Relaxed point defects in Zn2Ti3O8 (P4332)

Each is one defect in a periodic cell, named by the atoms that it adds and removes. Nearby atoms may have rearranged, and its site needn't be the most stable one. Unless it was free, the lattice is the bulk crystal's, which may come from another functional.

One interstitial N atom (NO64Ti24Zn16, charge -3), loosely relaxed in r2SCAN:
105
Lattice="8.3751 8.3751 0 8.3751 0 -8.3751 0 8.3751 -8.3751" pbc="T T T"
Zn 10.673 10.608 -14.69
Zn 14.608 14.711 -14.706
O 13.477 13.473 -13.751
Ti 7.474 9.458 -13.743
Ti 13.766 11.551 -13.737
O 7.236 7.497 -13.502
O 9.308 9.604 -13.507
Ti 11.575 13.718 -13.495
O 11.597 11.705 -13.387
Zn 12.552 8.366 -12.555
Zn 8.445 12.551 -12.525
O 7.461 9.314 -11.693
O 11.401 13.527 -11.652
Ti 7.327 7.256 -11.64
O 11.346 9.551 -11.597
Ti 9.516 9.368 -11.548
O 13.372 11.415 -11.546
O 7.476 5.432 -11.39
O 5.383 7.47 -11.403
O 9.293 7.505 -11.417
O 9.512 11.384 -11.368
Ti 11.615 11.544 -11.431
Zn 14.791 10.502 -10.671
Zn 6.33 10.421 -10.526
Zn 10.447 6.26 -10.45
Zn 10.401 14.593 -10.4
O 7.499 3.316 -9.561
O 7.192 7.202 -9.609
O 9.299 9.568 -9.568
Ti 5.126 7.398 -9.524
Ti 13.559 7.363 -9.521
O 7.45 11.656 -9.535
O 11.332 11.666 -9.545
Ti 9.435 3.049 -9.36
Ti 7.237 5.172 -9.437
Ti 7.228 13.499 -9.428
O 9.317 5.131 -9.315
O 5.398 5.38 -9.334
O 3.283 7.213 -9.338
O 11.694 7.226 -9.295
O 5.379 9.294 -9.282
O 13.792 9.319 -9.31
Ti 9.421 11.414 -9.31
O 9.274 13.462 -9.275
Zn 8.368 8.3 -8.479
Zn 4.15 4.258 -8.365
Zn 12.497 4.291 -8.364
O 9.558 3.311 -7.504
O 7.503 5.375 -7.499
O 1.173 7.146 -7.481
O 9.62 7.202 -7.477
O 5.02 7.413 -7.515
O 13.502 7.504 -7.463
Ti 13.645 9.554 -7.473
O 9.529 11.639 -7.469
O 7.468 13.724 -7.454
Ti 3.061 7.431 -7.355
Ti 5.372 9.596 -7.353
Ti 11.444 7.449 -7.333
O 7.229 0.967 -7.214
O 5.153 3.025 -7.229
Ti 9.359 5.25 -7.24
O 2.99 5.322 -7.198
O 11.389 5.422 -7.191
O 3.164 9.185 -7.228
O 11.684 9.313 -7.239
Ti 9.308 13.614 -7.231
O 7.148 8.661 -7.112
O 4.438 11.292 -7.138
N 6.679 10.891 -6.683
Zn 6.301 6.466 -6.41
Zn 10.524 10.518 -6.237
O 5.406 1.22 -5.409
O 1.189 5.112 -5.382
O 5.129 5.117 -5.417
O 9.57 5.147 -5.397
O 3.224 7.157 -5.365
O 11.657 7.217 -5.382
Ti 7.355 9.566 -5.403
Ti 5.365 3.279 -5.268
O 5.273 9.463 -5.278
O 7.212 3.041 -5.154
Ti 3.168 5.327 -5.183
O 3.314 3.273 -5.127
O 9.281 9.571 -5.104
O 7.223 7.359 -5.008
O 7.101 11.33 -4.444
Zn 4.276 0.088 -4.274
Zn 0.1 4.178 -4.119
O 3.027 1.195 -3.282
O 5.123 3.049 -3.31
O 3.039 5.106 -3.318
Ti 7.354 7.246 -3.252
O 7.514 9.201 -3.224
Ti 9.525 9.31 -3.207
Ti 3.259 3.142 -3.066
O 1.233 3.005 -3.014
O 7.476 5.36 -2.962
O 5.362 7.408 -2.975
O 9.338 7.467 -3.032
O 0.959 1.209 -1.194
O 3.014 3.292 -1.242
O 7.197 7.18 -1.141
O 5.38 5.379 -0.927
Zn 8.364 8.336 -0.071

One interstitial N atom (NO64Ti24Zn16, charge -1), loosely relaxed in r2SCAN:
105
Lattice="8.3751 8.3751 0 8.3751 0 -8.3751 0 8.3751 -8.3751" pbc="T T T"
Zn 14.605 14.72 -14.725
Zn 10.326 10.755 -14.424
Ti 7.396 9.405 -13.701
O 13.48 13.501 -13.716
Ti 13.736 11.642 -13.619
O 7.212 7.466 -13.476
Ti 11.53 13.747 -13.497
O 9.234 9.548 -13.439
O 11.67 11.713 -13.439
Zn 8.411 12.538 -12.503
O 11.398 13.496 -11.661
Ti 7.323 7.218 -11.614
O 7.46 9.272 -11.649
O 11.368 9.586 -11.637
O 13.477 11.424 -11.646
Ti 9.515 9.323 -11.5
O 7.459 5.371 -11.396
O 5.389 7.418 -11.392
O 9.297 7.48 -11.403
O 9.562 11.401 -11.386
Ti 11.631 11.536 -11.411
Zn 6.347 10.431 -10.525
Zn 14.728 10.431 -10.534
Zn 10.426 6.229 -10.43
Zn 10.394 14.607 -10.433
O 7.486 3.292 -9.553
O 7.228 7.164 -9.582
O 9.299 9.586 -9.561
O 7.465 11.685 -9.557
O 11.377 11.657 -9.565
Ti 13.506 7.347 -9.535
Ti 5.143 7.364 -9.519
Ti 7.232 5.141 -9.431
O 3.34 7.077 -9.351
Ti 7.219 13.53 -9.429
Ti 9.438 3.04 -9.333
O 9.298 5.112 -9.279
O 5.418 5.35 -9.287
O 11.656 7.231 -9.294
O 5.496 9.226 -9.319
O 13.731 9.308 -9.29
Ti 9.421 11.443 -9.327
O 9.267 13.484 -9.295
Zn 8.288 8.349 -8.444
Zn 4.132 4.277 -8.327
Zn 12.503 4.258 -8.318
N 3.254 9.292 -8.073
O 9.526 3.309 -7.488
O 7.481 5.371 -7.459
O 1.168 7.204 -7.456
O 9.567 7.225 -7.46
O 13.47 7.486 -7.475
O 9.54 11.668 -7.485
O 7.465 13.739 -7.479
O 5.083 7.472 -7.425
Ti 5.095 9.533 -7.421
Ti 13.61 9.545 -7.444
Ti 3.037 7.496 -7.347
Ti 11.421 7.453 -7.338
O 7.188 0.944 -7.184
O 5.116 3.01 -7.199
Ti 9.32 5.284 -7.248
O 2.989 5.389 -7.204
O 11.384 5.408 -7.187
O 7.191 9.32 -7.2
O 11.655 9.301 -7.228
O 5.095 11.409 -7.173
Ti 9.328 13.648 -7.237
O 3.214 9.352 -6.624
Zn 6.224 6.343 -6.335
Zn 10.518 10.537 -6.242
O 5.366 1.19 -5.376
O 1.176 5.126 -5.394
O 5.106 5.091 -5.359
O 9.566 5.107 -5.389
O 11.63 7.221 -5.375
Ti 7.418 9.431 -5.396
O 3.271 7.16 -5.32
O 5.418 9.592 -5.339
Ti 5.335 3.254 -5.234
Ti 3.139 5.355 -5.16
O 7.182 3.01 -5.11
O 3.287 3.272 -5.103
O 7.223 7.471 -5.105
O 9.283 9.558 -5.111
O 7.199 11.412 -5.14
Zn 4.236 8.458 -4.252
Zn 4.246 0.061 -4.215
Zn 0.07 4.14 -4.146
O 5.097 3.034 -3.28
O 3.016 5.103 -3.303
Ti 7.326 7.261 -3.258
O 7.467 9.294 -3.295
O 2.999 1.19 -3.247
Ti 9.516 9.337 -3.171
Ti 3.244 3.158 -3.059
O 1.194 3.012 -3.015
O 7.433 5.406 -3.012
O 5.367 7.469 -3.003
O 9.28 7.483 -3.039
O 0.866 1.211 -1.227
O 3.002 3.333 -1.221
O 7.181 7.208 -1.191
O 5.368 5.392 -0.938
Zn 8.323 8.341 -0.06

One interstitial N atom (NO64Ti24Zn16, charge +1, atomic moments summing to 1.6 μB), loosely relaxed in r2SCAN:
105
Lattice="8.3751 8.3751 0 8.3751 0 -8.3751 0 8.3751 -8.3751" pbc="T T T"
Zn 14.601 14.709 -14.707
Zn 10.465 10.593 -14.565
Ti 7.403 9.436 -13.715
O 13.474 13.499 -13.683
Ti 13.691 11.663 -13.604
O 7.204 7.472 -13.472
O 9.265 9.539 -13.484
Ti 11.505 13.735 -13.483
O 11.642 11.682 -13.447
Zn 8.42 12.509 -12.51
O 7.462 9.289 -11.661
O 11.387 9.566 -11.67
O 13.46 11.394 -11.659
Ti 7.295 7.238 -11.632
Ti 9.545 9.347 -11.567
O 11.401 13.486 -11.635
O 7.433 5.396 -11.366
O 5.363 7.472 -11.357
O 9.57 11.388 -11.397
Ti 11.614 11.534 -11.408
O 9.269 7.495 -11.313
Zn 6.334 10.422 -10.529
Zn 14.678 10.458 -10.48
Zn 10.443 6.209 -10.43
Zn 10.408 14.617 -10.412
O 7.158 7.206 -9.564
O 9.37 9.612 -9.602
O 7.474 11.675 -9.574
O 11.382 11.656 -9.562
O 7.456 3.305 -9.53
Ti 5.134 7.376 -9.497
Ti 13.496 7.355 -9.541
Ti 7.204 5.146 -9.408
Ti 7.215 13.51 -9.413
Ti 9.418 3.07 -9.324
O 9.272 5.12 -9.28
O 5.365 5.411 -9.273
O 3.275 7.216 -9.27
O 11.658 7.206 -9.276
O 13.712 9.3 -9.276
O 5.26 9.352 -9.299
Ti 9.436 11.443 -9.334
O 9.274 13.486 -9.277
Zn 8.709 8.029 -8.83
Zn 12.472 4.329 -8.361
Zn 4.131 4.259 -8.32
O 9.521 3.304 -7.472
O 7.469 5.392 -7.456
O 13.48 7.471 -7.467
O 5.094 7.587 -7.462
Ti 4.942 9.638 -7.479
O 9.542 11.66 -7.474
O 7.448 13.703 -7.46
O 9.635 7.139 -7.445
O 1.155 7.185 -7.443
Ti 13.601 9.544 -7.426
N 7.111 9.961 -7.425
Ti 2.987 7.397 -7.339
Ti 11.469 7.423 -7.288
O 7.18 0.943 -7.187
O 5.111 3.014 -7.198
Ti 9.315 5.236 -7.197
O 2.988 5.395 -7.193
O 7.851 8.975 -7.199
O 3.117 9.306 -7.237
O 11.653 9.281 -7.193
O 4.974 11.459 -7.169
Ti 9.292 13.593 -7.212
O 11.39 5.37 -7.138
Zn 6.224 6.41 -6.355
Zn 10.521 10.527 -6.224
O 5.385 9.58 -5.469
O 5.371 1.208 -5.374
O 1.186 5.128 -5.369
O 5.104 5.127 -5.382
O 9.549 5.141 -5.35
O 3.255 7.204 -5.385
O 11.638 7.209 -5.343
Ti 5.34 3.281 -5.247
O 7.184 3.016 -5.128
O 3.286 3.297 -5.097
Ti 3.149 5.355 -5.135
O 7.179 7.517 -5.062
Ti 7.426 9.467 -5.144
O 7.165 11.419 -5.067
O 9.278 9.609 -5.033
Zn 4.271 8.451 -4.281
Zn 4.254 0.078 -4.234
Zn 0.061 4.164 -4.106
O 5.103 3.052 -3.288
O 3.052 5.115 -3.289
O 7.447 9.326 -3.26
O 3.021 1.199 -3.232
Ti 7.333 7.197 -3.226
Ti 9.573 9.34 -3.1
O 1.197 3.02 -2.987
Ti 3.264 3.167 -3.041
O 7.434 5.377 -3.013
O 5.37 7.473 -3.005
O 9.274 7.493 -3.014
O 0.919 1.212 -1.173
O 2.998 3.286 -1.193
O 7.186 7.197 -1.195
O 5.375 5.392 -0.957
Zn 8.306 8.338 -0.053

One interstitial N atom (NO64Ti24Zn16, charge +3), loosely relaxed in r2SCAN:
105
Lattice="8.3751 8.3751 0 8.3751 0 -8.3751 0 8.3751 -8.3751" pbc="T T T"
Zn 14.565 14.754 -14.72
Zn 10.495 10.58 -14.587
Ti 7.42 9.427 -13.749
O 13.482 13.512 -13.704
Ti 13.722 11.699 -13.645
O 7.208 7.469 -13.489
O 9.284 9.523 -13.523
O 11.691 11.67 -13.466
Ti 11.497 13.762 -13.481
Ti 7.318 7.225 -11.653
O 7.497 9.276 -11.693
O 11.401 9.575 -11.697
O 13.516 11.411 -11.664
Ti 9.554 9.246 -11.618
O 11.42 13.47 -11.641
O 9.564 11.411 -11.481
Ti 11.708 11.508 -11.458
O 7.449 5.393 -11.361
O 9.305 7.442 -11.441
O 5.386 7.469 -11.361
Zn 6.325 10.402 -10.592
Zn 10.426 6.21 -10.432
Zn 14.696 10.484 -10.437
Zn 10.446 14.589 -10.387
O 9.335 9.607 -9.666
Ti 9.425 11.46 -9.655
O 7.207 7.222 -9.555
Ti 13.479 7.36 -9.567
O 11.34 11.638 -9.587
O 7.465 11.669 -9.634
O 7.485 3.31 -9.509
Ti 5.174 7.36 -9.52
Ti 7.235 5.155 -9.403
Ti 7.169 13.512 -9.398
Ti 9.435 3.072 -9.31
O 9.291 5.121 -9.272
O 5.386 5.415 -9.279
O 3.309 7.226 -9.263
O 11.645 7.215 -9.308
O 13.704 9.289 -9.311
O 5.408 9.328 -9.248
O 9.307 13.421 -9.19
Zn 8.514 8.262 -8.595
Zn 4.125 4.256 -8.358
Zn 12.484 4.296 -8.331
O 9.549 3.317 -7.465
O 13.463 7.476 -7.509
Ti 13.599 9.541 -7.456
O 7.431 13.76 -7.478
O 7.478 5.391 -7.449
O 9.58 7.217 -7.432
O 1.171 7.289 -7.417
O 5.118 7.554 -7.437
Ti 5.051 9.599 -7.446
O 9.113 11.217 -7.379
Ti 3.101 7.415 -7.335
Ti 11.442 7.42 -7.342
O 3.228 9.329 -7.256
O 7.543 9.724 -7.307
N 7.85 10.992 -7.339
O 7.172 0.944 -7.216
O 5.099 3.009 -7.232
Ti 9.32 5.265 -7.223
O 2.936 5.384 -7.242
O 11.385 5.4 -7.168
O 11.649 9.283 -7.248
O 5.106 11.436 -7.194
Ti 9.274 13.854 -7.237
Zn 6.236 6.359 -6.315
Zn 10.616 10.325 -6.06
O 5.438 9.562 -5.471
O 5.367 1.196 -5.405
O 1.162 5.08 -5.442
O 5.071 5.1 -5.403
O 9.57 5.159 -5.366
O 3.269 7.181 -5.412
O 11.639 7.219 -5.369
Ti 5.333 3.252 -5.278
O 7.178 3.002 -5.167
Ti 3.126 5.313 -5.162
O 3.267 3.282 -5.129
O 7.219 7.521 -5.084
Ti 7.393 9.436 -5.012
O 9.246 9.526 -5.015
O 7.191 11.398 -5.043
Zn 4.276 8.42 -4.283
Zn 4.279 0.056 -4.248
Zn 8.382 4.162 -4.236
Zn 0.088 4.168 -4.097
O 3.041 1.185 -3.251
O 5.094 3.04 -3.32
O 3.013 5.102 -3.32
Ti 7.357 7.152 -3.215
O 7.449 9.298 -3.186
Ti 9.61 9.31 -3.063
O 1.209 2.994 -2.99
Ti 3.26 3.173 -3.03
O 7.459 5.345 -3.007
O 5.393 7.437 -3.031
O 9.289 7.462 -2.976
O 0.97 1.207 -1.158
O 3.02 3.283 -1.192
O 7.195 7.171 -1.206
O 5.357 5.377 -0.969
Zn 8.282 8.378 -0.097

One interstitial N atom (NO64Ti24Zn16, charge -2, atomic moments summing to 0.8 μB), loosely relaxed in r2SCAN:
105
Lattice="8.3751 8.3751 0 8.3751 0 -8.3751 0 8.3751 -8.3751" pbc="T T T"
Zn 10.603 10.562 -14.657
Zn 14.61 14.709 -14.712
O 13.475 13.471 -13.757
Ti 7.453 9.444 -13.738
Ti 13.768 11.573 -13.715
O 7.218 7.49 -13.488
O 9.294 9.577 -13.501
Ti 11.56 13.709 -13.512
O 11.62 11.685 -13.438
Zn 8.51 4.221 -12.456
Zn 8.438 12.537 -12.525
O 7.459 9.31 -11.681
O 11.406 13.505 -11.669
Ti 7.315 7.259 -11.628
O 11.352 9.552 -11.617
O 13.409 11.397 -11.608
Ti 9.517 9.354 -11.54
O 7.455 5.429 -11.381
O 5.371 7.475 -11.387
O 9.283 7.496 -11.406
O 9.529 11.381 -11.381
Ti 11.629 11.529 -11.448
Zn 14.748 10.453 -10.602
Zn 6.328 10.421 -10.516
Zn 10.433 6.25 -10.44
Zn 10.416 14.598 -10.422
O 7.48 3.307 -9.564
O 7.183 7.199 -9.593
O 9.305 9.572 -9.568
O 11.361 11.657 -9.575
Ti 13.543 7.346 -9.528
Ti 5.123 7.385 -9.516
O 7.458 11.658 -9.529
Ti 9.424 3.044 -9.352
Ti 7.224 5.161 -9.432
Ti 7.233 13.507 -9.437
O 9.299 5.117 -9.31
O 5.385 5.384 -9.325
O 3.277 7.221 -9.323
O 11.682 7.214 -9.295
O 5.371 9.296 -9.261
O 13.765 9.307 -9.304
Ti 9.435 11.422 -9.33
O 9.283 13.47 -9.294
Zn 8.371 8.289 -8.482
Zn 4.142 4.251 -8.356
Zn 12.472 4.293 -8.379
O 9.553 3.296 -7.497
O 7.488 5.367 -7.489
O 1.182 7.173 -7.476
O 9.603 7.194 -7.469
O 5.035 7.431 -7.496
O 13.491 7.491 -7.469
Ti 13.626 9.542 -7.46
O 9.574 11.658 -7.491
O 7.484 13.759 -7.477
Ti 5.347 9.563 -7.351
Ti 3.05 7.442 -7.349
Ti 11.434 7.441 -7.333
O 7.212 0.953 -7.208
O 5.137 3.015 -7.219
Ti 9.342 5.24 -7.237
O 3.002 5.349 -7.2
O 11.379 5.405 -7.198
O 7.134 8.81 -7.158
O 3.233 9.22 -7.206
O 11.672 9.3 -7.232
O 4.637 11.3 -7.202
Ti 9.322 13.618 -7.244
N 6.876 11.062 -6.529
Zn 6.271 6.419 -6.384
Zn 10.522 10.523 -6.237
O 5.389 1.207 -5.401
O 1.191 5.12 -5.394
O 5.12 5.11 -5.395
O 9.564 5.134 -5.397
O 3.227 7.168 -5.366
O 11.649 7.203 -5.386
Ti 7.393 9.552 -5.374
Ti 5.354 3.267 -5.26
O 5.298 9.487 -5.309
Ti 3.164 5.335 -5.172
O 7.201 3.027 -5.146
O 3.305 3.275 -5.119
O 9.293 9.556 -5.101
O 7.22 7.399 -5.049
O 7.152 11.36 -4.53
Zn 4.256 0.073 -4.268
Zn 4.196 8.384 -4.203
O 3.017 1.189 -3.273
O 5.113 3.038 -3.3
O 3.023 5.101 -3.312
Ti 7.341 7.24 -3.274
O 7.496 9.223 -3.251
Ti 9.524 9.308 -3.187
Ti 3.254 3.136 -3.062
O 1.222 2.999 -3.009
O 7.463 5.365 -2.985
O 5.362 7.417 -2.989
O 9.318 7.466 -3.035
O 0.942 1.202 -1.194
O 3.001 3.278 -1.233
O 7.189 7.185 -1.168
O 5.383 5.375 -0.934
Zn 8.339 8.327 -0.075

One interstitial N atom (NO64Ti24Zn16, charge +2, atomic moments summing to 0.8 μB), loosely relaxed in r2SCAN:
105
Lattice="8.3751 8.3751 0 8.3751 0 -8.3751 0 8.3751 -8.3751" pbc="T T T"
Zn 14.562 14.73 -14.723
Zn 10.496 10.571 -14.591
Ti 7.415 9.424 -13.743
O 13.477 13.496 -13.696
Ti 13.701 11.671 -13.597
O 7.194 7.461 -13.491
O 9.276 9.52 -13.529
O 11.671 11.665 -13.459
Ti 11.502 13.75 -13.484
Zn 8.402 12.521 -12.576
Ti 7.314 7.228 -11.651
O 7.48 9.272 -11.699
O 11.389 9.557 -11.69
Ti 9.547 9.252 -11.612
O 13.467 11.394 -11.63
O 11.408 13.468 -11.639
O 9.292 7.434 -11.459
O 9.566 11.383 -11.456
O 7.438 5.395 -11.358
O 5.375 7.477 -11.36
Ti 11.651 11.508 -11.429
Zn 6.314 10.397 -10.592
Zn 14.714 10.465 -10.474
Zn 10.419 6.226 -10.428
Zn 10.436 14.589 -10.388
O 9.306 9.557 -9.678
O 7.467 11.7 -9.72
O 7.201 7.216 -9.554
Ti 13.49 7.357 -9.567
Ti 9.388 11.406 -9.565
O 11.321 11.627 -9.565
O 7.484 3.308 -9.519
Ti 5.175 7.363 -9.518
Ti 7.232 5.153 -9.404
Ti 7.195 13.531 -9.444
Ti 9.44 3.075 -9.314
O 9.288 5.121 -9.276
O 5.383 5.411 -9.281
O 3.308 7.223 -9.265
O 11.653 7.215 -9.308
O 13.715 9.29 -9.31
O 5.417 9.327 -9.24
O 9.301 13.432 -9.209
Zn 8.432 8.297 -8.514
Zn 4.124 4.25 -8.362
Zn 12.509 4.295 -8.328
O 9.553 3.315 -7.468
O 13.467 7.472 -7.508
Ti 13.599 9.537 -7.457
O 9.214 11.219 -7.477
O 7.435 13.768 -7.495
O 7.48 5.388 -7.449
O 9.584 7.207 -7.442
O 1.171 7.268 -7.425
O 5.116 7.543 -7.439
Ti 5.08 9.6 -7.427
Ti 3.096 7.411 -7.337
Ti 11.439 7.425 -7.34
N 7.863 10.987 -7.314
Ti 9.27 13.82 -7.253
O 7.172 0.94 -7.212
O 5.101 3.009 -7.231
Ti 9.327 5.263 -7.223
O 2.945 5.378 -7.24
O 11.392 5.394 -7.17
O 3.244 9.323 -7.25
O 11.656 9.281 -7.237
O 7.578 9.62 -7.215
O 5.102 11.43 -7.177
Zn 6.243 6.365 -6.312
Zn 10.565 10.427 -6.163
O 5.427 9.568 -5.455
O 5.366 1.2 -5.403
O 1.162 5.07 -5.446
O 5.077 5.105 -5.401
O 9.569 5.149 -5.369
O 3.269 7.182 -5.411
O 11.643 7.211 -5.369
Ti 5.336 3.256 -5.276
O 7.181 3.005 -5.16
Ti 3.126 5.312 -5.165
O 3.271 3.287 -5.131
O 7.233 7.539 -5.106
Ti 7.448 9.48 -5.11
O 9.295 9.561 -5.008
O 7.151 11.399 -4.927
Zn 4.263 0.068 -4.251
Zn 4.275 8.428 -4.284
Zn 0.093 4.182 -4.09
O 5.095 3.049 -3.321
O 3.008 5.112 -3.322
O 3.05 1.197 -3.227
Ti 7.356 7.208 -3.247
O 7.476 9.294 -3.218
Ti 9.607 9.317 -3.07
O 1.216 3.011 -2.983
Ti 3.26 3.174 -3.031
O 7.475 5.39 -3.037
O 5.395 7.449 -3.036
O 9.308 7.474 -2.986
O 0.97 1.214 -1.153
O 3.029 3.294 -1.192
O 7.199 7.188 -1.215
O 5.37 5.381 -0.978
Zn 8.287 8.374 -0.094

One interstitial N atom (NO128Ti48Zn32, atomic moments summing to 0.8 μB), loosely relaxed in r2SCAN:
209
Lattice="8.3751 -8.3751 -8.3751 8.3751 8.3751 -8.3751 8.3751 -8.3751 8.3751" pbc="T T T"
O 15.563 0.933 -15.559
O 15.582 -0.915 -13.465
Zn 12.612 0.061 -12.601
O 19.793 -3.267 -11.662
O 15.833 0.899 -11.651
Ti 15.696 -1.151 -11.616
O 13.473 3.028 -11.647
Ti 11.622 -5.248 -11.398
Ti 20.011 -5.226 -11.427
O 15.816 -3 -11.387
O 13.741 -0.931 -11.368
O 17.654 -0.916 -11.403
Ti 11.624 3.14 -11.398
Zn 14.706 2.032 -10.522
Zn 18.795 -2.145 -10.422
Zn 10.414 6.22 -10.412
O 11.364 -5.123 -9.554
O 15.859 -5.089 -9.575
O 19.769 -5.101 -9.582
O 15.561 -1.193 -9.561
Ti 13.502 -1.046 -9.519
O 11.388 3.257 -9.549
Ti 15.601 -3.245 -9.431
Ti 9.405 -5.331 -9.315
Ti 17.814 -5.321 -9.339
O 17.661 -3.276 -9.288
O 13.753 -3.004 -9.319
O 11.653 -1.169 -9.281
O 13.727 0.906 -9.276
Ti 9.425 3.038 -9.31
O 9.285 5.095 -9.272
Zn 12.457 -4.059 -8.354
Zn 16.695 -0.066 -8.428
O 13.483 -9.19 -7.468
Ti 13.384 -7.104 -7.482
O 9.51 -5.08 -7.468
O 17.929 -5.106 -7.486
O 15.844 -3.041 -7.467
O 13.466 -0.912 -7.461
O 9.541 3.279 -7.457
O 7.467 5.336 -7.456
Ti 21.983 -7.222 -7.432
O 9.553 -1.168 -7.442
O 17.932 -1.194 -7.437
Ti 13.618 1.144 -7.427
O 9.55 7.182 -7.443
Ti 19.864 -9.367 -7.294
Ti 11.394 -9.347 -7.333
Ti 11.402 -0.933 -7.321
O 16.288 -7.882 -7.185
O 11.516 -7.466 -7.244
O 20.034 -7.503 -7.201
N 15.437 -6.887 -7.249
O 21.859 -5.38 -7.193
O 13.359 -5.298 -7.171
Ti 17.692 -3.152 -7.223
Ti 9.298 -3.124 -7.218
O 11.35 -2.979 -7.179
O 19.75 -3.004 -7.186
O 11.66 0.913 -7.21
O 15.573 0.923 -7.186
O 13.507 2.996 -7.197
Ti 9.309 5.224 -7.217
Zn 14.599 -2.058 -6.331
Zn 10.468 -6.193 -6.204
Zn 18.908 -6.24 -6.236
Zn 10.538 2.156 -6.228
O 11.636 -9.559 -5.383
O 13.691 -7.165 -5.418
O 22.118 -7.191 -5.371
O 17.934 -3.268 -5.377
O 9.538 -3.246 -5.372
O 11.617 -1.18 -5.366
O 5.374 1.174 -5.364
O 13.76 1.192 -5.376
O 9.568 5.124 -5.371
O 20.03 -9.583 -5.348
Ti 7.419 -7.334 -5.333
Ti 15.827 -7.329 -5.341
O 13.451 -3.272 -5.333
Ti 7.421 1.043 -5.341
Ti 5.333 -5.134 -5.229
Ti 13.71 -5.133 -5.197
Ti 5.341 3.231 -5.22
Ti 11.53 -11.407 -5.132
Ti 19.904 -11.437 -5.115
O 15.534 -9.273 -5.079
O 9.265 -7.222 -5.091
O 7.182 -5.376 -5.118
O 11.616 -5.087 -5.075
O 20.033 -5.1 -5.087
Ti 11.509 -3.035 -5.129
O 7.215 -0.922 -5.102
O 15.59 -0.919 -5.094
O 9.283 1.152 -5.127
O 7.192 2.995 -5.116
O 11.672 3.293 -5.105
O 17.679 -7.125 -5.027
O 15.526 -5.314 -5.045
Zn 12.623 -8.307 -4.258
Zn 12.637 0.047 -4.255
Zn 4.232 0.046 -4.233
Zn 16.801 -12.613 -4.121
Zn 8.421 -4.244 -4.133
Zn 16.823 -4.243 -4.113
Zn 8.427 4.14 -4.141
O 19.777 -11.663 -3.264
O 15.835 -7.451 -3.278
O 11.362 -7.203 -3.256
O 13.444 -5.358 -3.258
O 11.402 -3.282 -3.281
O 19.778 -3.276 -3.279
Ti 7.306 -1.166 -3.26
O 7.474 0.897 -3.288
O 15.842 0.903 -3.281
O 11.396 1.19 -3.289
O 5.095 3.011 -3.265
O 13.483 3.033 -3.287
Ti 15.693 -9.505 -3.241
O 19.757 -7.189 -3.227
Ti 15.713 -1.155 -3.245
Ti 9.551 0.959 -3.197
Ti 9.517 -7.445 -3.139
Ti 17.9 -7.42 -3.122
O 17.934 -13.751 -2.996
O 15.815 -11.36 -3.007
O 13.728 -9.293 -2.996
O 17.654 -9.271 -3.024
O 9.544 -5.385 -2.996
O 17.95 -5.358 -2.969
Ti 11.597 -5.244 -3.045
O 7.435 -3.01 -3.003
O 15.831 -2.997 -2.994
O 5.368 -0.932 -2.994
O 9.282 -0.898 -2.957
O 13.753 -0.937 -3.006
O 9.58 3.006 -3.035
Zn 14.707 -6.33 -2.142
Zn 6.346 2.02 -2.138
Zn 14.707 2.036 -2.15
Zn 18.779 -10.517 -2.044
Zn 10.441 -2.182 -2.043
O 17.666 -15.557 -1.178
O 15.827 -13.462 -1.169
O 15.55 -9.554 -1.188
Ti 13.495 -9.417 -1.153
O 9.299 -7.199 -1.183
O 17.676 -7.181 -1.161
O 7.452 -5.105 -1.152
O 11.367 -5.122 -1.19
O 15.84 -5.094 -1.155
O 7.169 -1.2 -1.205
O 15.568 -1.189 -1.185
Ti 13.519 -1.055 -1.161
O 9.384 1.219 -1.239
Ti 15.592 -11.611 -1.056
Ti 5.136 -1.013 -1.127
Ti 7.212 -3.263 -1.037
Ti 15.606 -3.248 -1.044
O 17.647 -11.647 -0.907
O 13.744 -11.374 -0.936
O 11.647 -9.537 -0.905
O 13.716 -7.459 -0.9
Ti 9.417 -5.351 -0.946
O 9.279 -3.297 -0.912
O 5.375 -2.989 -0.897
O 13.758 -3.016 -0.938
O 3.286 -1.182 -0.905
O 11.678 -1.189 -0.907
O 5.248 0.941 -0.945
O 13.724 0.905 -0.905
Zn 8.686 -0.339 -0.432
Zn 16.684 -8.428 -0.055
Zn 12.524 -4.157 0.042
Zn 16.692 -0.052 -0.048
Zn 12.51 -12.503 0.055
Zn 4.139 -4.135 0.061
O 15.829 -11.391 0.903
O 13.46 -9.282 0.908
Ti 13.601 -7.23 0.947
O 9.538 -5.13 0.907
O 7.487 -3.023 0.914
O 9.667 -1.295 0.899
O 13.5 -0.924 0.905
Ti 11.405 -9.325 1.052
O 11.647 -7.476 1.17
O 15.558 -7.448 1.189
O 13.496 -5.384 1.196
Ti 9.339 -3.19 1.166
O 11.42 -3.061 1.221
O 3.002 -2.999 1.188
Zn 14.589 -10.416 2.033
Zn 6.227 -2.009 2.003
Zn 14.611 -2.059 2.055
Zn 10.529 -6.237 2.161
O 13.472 -11.661 3.024
O 11.628 -9.57 3.01
Ti 7.437 -7.333 3.037
O 5.111 -3.271 3
O 9.568 -3.27 3.013
Ti 5.356 -5.119 3.128
O 13.492 -3.296 3.056
Ti 11.515 -11.42 3.247
O 9.283 -7.219 3.284
O 7.2 -5.371 3.252
O 11.661 -5.109 3.297
O 11.37 -7.199 5.129
Ti 9.52 -7.428 5.243
O 9.29 -9.28 5.357
